Relaxed structures from a DFT study of ZrCl4 adsorbed on amorphous InGaZnO4 with 6.9 OH per nm²

They can include metastable forms and reference structures, such as a clean host or a free molecule. Learned potentials proposed many of the starting structures, and made any amorphous part.

A slab (Cl4Ga12H14In12O55Zn12Zr), relaxed in r2SCAN+rVV10 with the first 49 atoms held:
110
Lattice="10.829 0 0 0.3179 10.7511 0 0 0 33" pbc="T T F"
H 6.159 1.301 5.038
H 9.985 6.903 5
O 6.706 1.677 5.732
H 1.831 8.44 5.737
O 10.09 6.826 5.95
H 6.772 5.285 6.134
O 8.868 9.608 6.05
O 2.513 8.651 6.381
H 3.297 10.146 6.561
Zn 3.717 7.121 6.902
Zn 6.086 3.032 7.03
O 6.423 4.947 6.963
O 2.601 5.678 7.016
In 7.698 0.346 7.124
Zn 0.766 6.134 7.088
Ga 9.493 8.29 7.071
O 3.888 10.652 7.162
O 5.386 7.717 7.442
O 4.489 2.702 8.114
O 0.259 7.92 8.051
O 1.716 3.176 8.243
Zn 1.709 9.127 8.236
Ga 4.83 9.322 8.173
O 7.258 2.042 8.269
In 2.622 1.39 8.402
H 9.552 5.044 8.396
O 10.501 5.272 8.447
O 8.415 7.617 8.45
O 6.345 10.305 8.376
In 3.377 4.463 8.578
In 6.727 6.307 8.645
O 9.246 10.389 8.787
O 0.994 0.127 8.881
O 3.435 8.629 9.243
In 5.629 1.426 9.6
O 8.09 4.944 9.619
O 4.987 5.459 9.582
Ga 10.218 0.599 9.681
O 9.913 2.411 9.734
Zn 8.079 2.971 9.749
In 10.23 7.105 9.838
In 7.68 9.351 9.783
In 0.573 3.853 9.89
O 3.678 0.929 10.12
O 2.184 5.177 10.183
Zn 4.381 7.154 10.381
O 6.287 7.765 10.385
O 6.467 2.804 10.964
Zn 2.419 8.977 10.968
O 0.548 8.517 10.888
O 6.59 0.086 10.974
O 1.532 2.342 11.234
O 10.401 5.532 11.197
Zn 5.671 4.567 11.276
Ga 8.681 4.98 11.447
O 9.986 0.342 11.538
O 8.744 8.307 11.478
Ga 2.923 1.21 11.846
O 3.3 7.347 11.901
Ga 7.077 7.528 12.057
Ga 10.247 9.329 12.1
O 8.887 3.296 12.19
O 7.16 5.712 12.192
In 2.298 5.45 12.28
O 2.987 10.158 12.307
In 10.729 2.192 12.539
In 6.519 1.301 12.594
O 4.212 4.557 12.562
O 4.412 1.672 12.914
O 6.018 8.511 13.159
Zn 4.076 8.48 13.278
O 0.966 4.12 13.508
O 1.205 6.713 13.688
O 1.478 1.302 13.753
Ga 4.715 3.296 13.771
O 10.703 9.591 13.871
Zn 1.801 10.167 13.926
O 7.4 0.071 14.05
O 6.571 2.992 13.974
Ga 8.357 3.468 14.008
H 1.767 7.31 14.214
O 9.095 5.107 14.348
O 9.65 2.203 14.479
Ga 6.947 9.247 14.563
Zn 9.182 0.372 14.691
Ga 10.983 5.472 14.673
O 2.939 8.921 14.817
O 8.253 8.094 15.009
In 1.537 2.761 15.147
Cl 4.419 6.466 15.192
O 3.638 3.286 15.298
Zn 10.274 8.535 15.525
Ga 8.455 6.363 15.626
H 3.728 4.131 15.77
O 5.616 9.564 15.811
O 10.27 6.706 15.945
O 0.997 4.506 16.115
H 5.636 10.451 16.194
O 10.15 10.332 16.374
O 7.334 5.409 16.608
Zr 3.793 8.554 16.585
H 0.241 0.77 16.654
O 0.948 1.452 16.81
H 0.647 4.663 16.997
H 6.645 5.923 17.052
H 1.712 0.965 17.207
H 9.613 10.359 17.171
Cl 1.63 8.137 17.563
Cl 3.477 0.085 17.656
Cl 5.147 7.437 18.284

A slab (Cl4Ga12H14In12O55Zn12Zr), relaxed in r2SCAN+rVV10 with the first 49 atoms held:
110
Lattice="10.829 0 0 0.3179 10.7511 0 0 0 33" pbc="T T F"
H 6.159 1.301 5.038
H 9.985 6.903 5
O 6.706 1.677 5.732
H 1.831 8.44 5.737
O 10.09 6.826 5.95
H 6.772 5.285 6.134
O 8.868 9.608 6.05
O 2.513 8.651 6.381
H 3.297 10.146 6.561
Zn 3.717 7.121 6.902
Zn 6.086 3.032 7.03
O 6.423 4.947 6.963
O 2.601 5.678 7.016
In 7.698 0.346 7.124
Zn 0.766 6.134 7.088
Ga 9.493 8.29 7.071
O 3.888 10.652 7.162
O 5.386 7.717 7.442
O 4.489 2.702 8.114
O 0.259 7.92 8.051
O 1.716 3.176 8.243
Zn 1.709 9.127 8.236
Ga 4.83 9.322 8.173
O 7.258 2.042 8.269
In 2.622 1.39 8.402
H 9.552 5.044 8.396
O 10.501 5.272 8.447
O 8.415 7.617 8.45
O 6.345 10.305 8.376
In 3.377 4.463 8.578
In 6.727 6.307 8.645
O 9.246 10.389 8.787
O 0.994 0.127 8.881
O 3.435 8.629 9.243
In 5.629 1.426 9.6
O 8.09 4.944 9.619
O 4.987 5.459 9.582
Ga 10.218 0.599 9.681
O 9.913 2.411 9.734
Zn 8.079 2.971 9.749
In 10.23 7.105 9.838
In 7.68 9.351 9.783
In 0.573 3.853 9.89
O 3.678 0.929 10.12
O 2.184 5.177 10.183
Zn 4.381 7.154 10.381
O 6.287 7.765 10.385
O 6.467 2.804 10.964
Zn 2.419 8.977 10.968
O 6.633 0.116 10.944
O 0.596 8.45 10.92
O 1.53 2.355 11.093
O 10.389 5.534 11.222
Zn 5.683 4.587 11.279
Ga 8.658 4.986 11.432
O 8.813 8.333 11.374
O 10.021 0.316 11.534
Ga 2.886 1.221 11.843
O 3.327 7.345 11.934
Ga 10.307 9.307 12.105
O 8.888 3.294 12.18
O 7.15 5.721 12.189
Ga 7.185 7.576 12.165
In 2.305 5.449 12.262
O 2.955 10.136 12.318
In 10.738 2.186 12.423
In 6.539 1.263 12.584
O 4.209 4.522 12.579
O 4.432 1.566 12.956
O 6.038 8.772 13.04
Zn 4.159 8.684 13.072
O 1.664 1.434 13.447
O 0.922 4.089 13.486
Ga 4.695 3.223 13.749
O 1.367 6.637 13.851
O 10.876 9.595 13.867
O 7.505 0.118 14.044
O 6.56 2.955 14.01
Ga 8.367 3.32 13.979
O 8.193 7.773 13.992
Zn 1.855 10.376 14.078
O 9.731 2.113 14.42
O 9.057 4.899 14.548
H 2.101 6.849 14.456
Ga 7.159 9.242 14.451
H 4.177 10.653 14.595
Ga 0.165 5.357 14.683
Zn 9.321 0.322 14.843
O 3.757 9.803 14.822
In 1.469 2.628 15.092
Cl 4.182 6.768 15.248
O 3.576 3.269 15.255
Ga 8.503 6.5 15.267
Zn 10.769 8.475 15.47
H 3.598 4.128 15.701
O 10.254 6.709 15.791
O 0.979 0.755 15.903
O 0.948 4.36 16.148
O 6.269 8.922 16.089
O 9.313 9.658 16.123
H 6.706 8.03 16.42
H 6.56 6.081 16.646
O 7.306 6.688 16.63
H 1.382 0.469 16.731
Zr 4.302 8.91 16.715
H 0.516 4.446 17.003
Cl 1.769 8.558 16.982
H 9.239 9.855 17.06
Cl 3.935 0.378 17.616
Cl 4.76 7.64 18.667

A slab (Cl4Ga12H14In12O55Zn12Zr), relaxed in r2SCAN+rVV10 with the first 49 atoms held:
110
Lattice="10.829 0 0 0.3179 10.7511 0 0 0 33" pbc="T T F"
H 6.159 1.301 5.038
H 9.985 6.903 5
O 6.706 1.677 5.732
H 1.831 8.44 5.737
O 10.09 6.826 5.95
H 6.772 5.285 6.134
O 8.868 9.608 6.05
O 2.513 8.651 6.381
H 3.297 10.146 6.561
Zn 3.717 7.121 6.902
Zn 6.086 3.032 7.03
O 6.423 4.947 6.963
O 2.601 5.678 7.016
In 7.698 0.346 7.124
Zn 0.766 6.134 7.088
Ga 9.493 8.29 7.071
O 3.888 10.652 7.162
O 5.386 7.717 7.442
O 4.489 2.702 8.114
O 0.259 7.92 8.051
O 1.716 3.176 8.243
Zn 1.709 9.127 8.236
Ga 4.83 9.322 8.173
O 7.258 2.042 8.269
In 2.622 1.39 8.402
H 9.552 5.044 8.396
O 10.501 5.272 8.447
O 8.415 7.617 8.45
O 6.345 10.305 8.376
In 3.377 4.463 8.578
In 6.727 6.307 8.645
O 9.246 10.389 8.787
O 0.994 0.127 8.881
O 3.435 8.629 9.243
In 5.629 1.426 9.6
O 8.09 4.944 9.619
O 4.987 5.459 9.582
Ga 10.218 0.599 9.681
O 9.913 2.411 9.734
Zn 8.079 2.971 9.749
In 10.23 7.105 9.838
In 7.68 9.351 9.783
In 0.573 3.853 9.89
O 3.678 0.929 10.12
O 2.184 5.177 10.183
Zn 4.381 7.154 10.381
O 6.287 7.765 10.385
O 6.467 2.804 10.964
Zn 2.419 8.977 10.968
O 0.578 8.508 10.867
O 6.578 0.081 10.954
O 1.537 2.359 11.141
O 10.405 5.531 11.213
Zn 5.702 4.595 11.253
Ga 8.678 4.977 11.432
O 8.793 8.326 11.381
O 10.024 0.363 11.528
Ga 2.889 1.21 11.843
O 3.312 7.336 11.934
Ga 10.268 9.355 12.045
Ga 7.176 7.557 12.147
O 8.906 3.292 12.17
O 7.173 5.714 12.198
In 2.279 5.424 12.268
O 3.034 10.111 12.352
In 10.789 2.203 12.517
In 6.615 1.26 12.576
O 4.237 4.602 12.562
O 4.469 1.652 12.846
Zn 4.182 8.661 13.099
O 6.061 8.624 13.169
O 1.731 1.37 13.522
O 0.991 4.005 13.557
Ga 4.749 3.298 13.697
O 1.168 6.563 13.747
O 10.83 9.573 13.785
O 7.627 0.061 13.94
O 6.57 2.939 13.996
Ga 8.366 3.306 13.966
H 4.351 0.805 14.114
O 8.325 7.751 14.106
Zn 1.833 10.29 14.078
H 1.764 7.132 14.263
O 9.701 2.119 14.406
O 9.063 4.872 14.543
Ga 7.254 9.237 14.491
Ga 0.156 5.24 14.742
O 4.471 0.342 15.006
Zn 9.406 0.352 14.952
Zn 10.333 8.287 15.058
In 1.635 2.498 15.235
O 3.653 3.388 15.189
Cl 3.011 8.587 15.208
Ga 8.454 6.392 15.358
O 0.686 0.612 15.807
O 10.247 6.628 15.892
H 4.076 3.128 16.019
O 6.311 9.057 16.103
O 9.227 9.606 16.067
O 0.859 4.19 16.183
O 7.017 6.522 16.445
H 6.442 8.138 16.456
H 0.925 0.316 16.692
Zr 5.091 10.604 16.816
H 9.117 9.696 17.017
H 0.589 4.326 17.094
H 7.022 5.985 17.24
Cl 6.618 1.194 17.518
Cl 3.021 1.605 17.565
Cl 4.276 9.099 18.51

A slab (Ga12H14In12O55Zn12), relaxed in r2SCAN+rVV10 with the first 49 atoms held:
105
Lattice="10.829 0 0 0.3179 10.7511 0 0 0 29" pbc="T T F"
H 6.159 1.301 5.038
H 9.985 6.903 5
O 6.706 1.677 5.732
H 1.831 8.44 5.737
O 10.09 6.826 5.95
H 6.772 5.285 6.134
O 8.868 9.608 6.05
O 2.513 8.651 6.381
H 3.297 10.146 6.561
Zn 3.717 7.121 6.902
Zn 6.086 3.032 7.03
O 6.423 4.947 6.963
O 2.601 5.678 7.016
In 7.698 0.346 7.124
Zn 0.766 6.134 7.088
Ga 9.493 8.29 7.071
O 3.888 10.652 7.162
O 5.386 7.717 7.442
O 4.489 2.702 8.114
O 0.259 7.92 8.051
O 1.716 3.176 8.243
Zn 1.709 9.127 8.236
Ga 4.83 9.322 8.173
O 7.258 2.042 8.269
In 2.622 1.39 8.402
H 9.552 5.044 8.396
O 10.501 5.272 8.447
O 8.415 7.617 8.45
O 6.345 10.305 8.376
In 3.377 4.463 8.578
In 6.727 6.307 8.645
O 9.246 10.389 8.787
O 0.994 0.127 8.881
O 3.435 8.629 9.243
In 5.629 1.426 9.6
O 8.09 4.944 9.619
O 4.987 5.459 9.582
Ga 10.218 0.599 9.681
O 9.913 2.411 9.734
Zn 8.079 2.971 9.749
In 10.23 7.105 9.838
In 7.68 9.351 9.783
In 0.573 3.853 9.89
O 3.678 0.929 10.12
O 2.184 5.177 10.183
Zn 4.381 7.154 10.381
O 6.287 7.765 10.385
O 6.467 2.804 10.964
Zn 2.419 8.977 10.968
O 0.573 8.515 10.868
O 6.588 0.084 10.973
O 1.533 2.331 11.207
O 10.397 5.526 11.212
Zn 5.646 4.583 11.293
Ga 8.668 4.964 11.435
O 8.783 8.312 11.351
O 9.965 0.379 11.521
Ga 2.919 1.218 11.837
O 3.273 7.343 11.895
Ga 10.222 9.368 11.981
O 8.906 3.282 12.188
O 7.154 5.692 12.189
Ga 7.165 7.535 12.156
In 2.194 5.523 12.309
O 3.046 10.153 12.284
In 10.764 2.188 12.538
In 6.512 1.266 12.594
O 4.196 4.637 12.645
O 4.411 1.675 12.898
O 5.964 8.572 13.149
Zn 4.084 8.576 13.176
O 0.983 4.001 13.557
O 1.542 1.254 13.699
Ga 4.707 3.291 13.746
O 10.743 9.619 13.748
O 1.124 6.639 13.836
Zn 1.881 10.143 13.924
O 7.47 0.02 14.016
O 6.559 2.927 14.002
Ga 8.358 3.326 13.986
O 8.304 7.764 14.012
O 9.676 2.092 14.453
O 9.09 4.89 14.521
Ga 7.116 9.134 14.478
Zn 10.662 7.973 14.602
Zn 9.249 0.259 14.679
Ga 10.978 5.308 14.721
H 2.372 7.878 14.655
O 2.882 8.71 14.731
In 1.553 2.644 15.189
O 3.671 3.213 15.317
Ga 8.393 6.413 15.329
H 3.788 3.98 15.891
O 10.144 6.736 15.887
O 0.963 4.402 16.204
O 6.716 8.973 16.235
O 6.908 6.089 16.26
O 10.373 10.465 16.424
H 6.533 6.942 16.522
H 0.017 0.381 16.639
H 6.184 9.693 16.581
O 1.116 1.31 16.749
H 0.464 4.411 17.025
H 1.887 0.884 17.132
H 9.831 10.338 17.208
